Relaxed structures: CaFI on SnSe2

In the stack, the two sheets are strained by up to about 3% to share a cell.

The stack (Ca24F24I24Se30Sn15), relaxed in r2SCAN+rVV10:
117
Lattice="11.367 0 0 -5.6835 16.7265 0 0 0 26.6804" pbc="T T F"
Se 1.896 1.12 7.007
Se 5.682 1.118 7
Se 9.476 1.117 6.997
Se -0.001 4.462 7.002
Se 3.788 4.462 7.003
Se 7.577 4.464 6.997
Se -1.896 7.81 7.003
Se 1.893 7.804 6.999
Se 5.685 7.809 7.003
Se 3.793 11.149 6.998
Se -3.789 11.158 7.006
Se -0.005 11.152 7
Se -1.897 14.501 7.006
Se 1.894 14.494 6.993
Se 5.688 14.499 7.004
Sn -0.001 0.002 8.58
Sn 3.79 0.002 8.583
Sn 1.894 3.347 8.582
Sn 5.683 3.347 8.577
Sn 9.472 3.346 8.575
Sn 0 6.69 8.578
Sn 3.79 6.69 8.578
Sn 7.578 6.688 8.579
Sn -1.894 10.036 8.582
Sn 1.894 10.034 8.571
Sn 5.683 10.036 8.581
Sn -3.789 13.381 8.586
Sn 0 13.38 8.574
Sn 3.79 13.379 8.57
Sn 1.895 16.724 8.568
Se 7.58 2.24 10.14
Se 1.898 12.252 10.137
Se 0.015 15.609 10.149
Se 3.776 15.61 10.142
Se -0.008 2.226 10.16
Se 3.794 2.223 10.163
Se -1.898 5.583 10.154
Se 1.895 5.558 10.159
Se 5.687 5.578 10.157
Se 0.007 8.913 10.154
Se 3.783 8.907 10.151
Se 7.578 8.93 10.162
Se -1.887 12.268 10.165
Se 5.674 12.266 10.162
Se -3.79 15.609 10.169
I 1.734 1.563 13.834
I -1.106 4.344 13.84
I 4.568 4.348 13.836
I 7.415 7.132 13.834
I 1.731 7.15 13.837
I -1.117 9.932 13.84
I 4.58 9.936 13.846
I -3.949 12.716 13.837
I 7.412 1.55 13.863
I 1.728 12.725 13.87
I -1.123 15.501 13.851
I 4.586 15.5 13.862
Ca 4.571 1.563 15.499
Ca 10.258 1.563 15.501
Ca 1.732 4.35 15.498
Ca 7.415 4.352 15.499
Ca -1.111 7.14 15.498
Ca 4.573 7.139 15.498
Ca 1.731 9.927 15.5
Ca 7.415 9.929 15.498
Ca -1.113 12.716 15.5
Ca 4.575 12.715 15.501
Ca -3.952 15.502 15.499
Ca 1.731 15.502 15.504
F 0.31 0.172 16.766
F 3.15 0.172 16.765
F 5.991 0.17 16.766
F 8.835 0.171 16.766
F 0.31 2.958 16.764
F 3.151 2.959 16.764
F 5.992 2.96 16.764
F 8.835 2.959 16.764
F 0.31 5.747 16.762
F 3.151 5.747 16.762
F 5.992 5.746 16.763
F 8.835 5.746 16.763
F -2.533 8.533 16.763
F 0.309 8.534 16.763
F 3.151 8.534 16.763
F 5.993 8.533 16.763
F -2.533 11.322 16.765
F 0.308 11.321 16.765
F 3.151 11.321 16.765
F 5.993 11.322 16.765
F -2.533 14.109 16.766
F 0.308 14.11 16.766
F 3.152 14.11 16.767
F 5.994 14.108 16.766
Ca 1.732 1.563 18.03
Ca 7.415 1.563 18.029
Ca -1.11 4.351 18.03
Ca 4.573 4.351 18.03
Ca 1.732 7.139 18.03
Ca 7.415 7.14 18.03
Ca -1.11 9.928 18.03
Ca 4.574 9.928 18.029
Ca -3.952 12.715 18.03
Ca 1.731 12.715 18.028
Ca -1.111 15.502 18.029
Ca 4.574 15.502 18.028
I 4.573 1.564 19.685
I 10.256 1.564 19.685
I 1.731 4.352 19.685
I 7.414 4.352 19.685
I -1.111 7.139 19.685
I 4.573 7.139 19.685
I 1.731 9.927 19.685
I 7.414 9.927 19.685
I -1.111 12.714 19.686
I 4.573 12.715 19.685
I -3.953 15.503 19.686
I 1.731 15.503 19.686
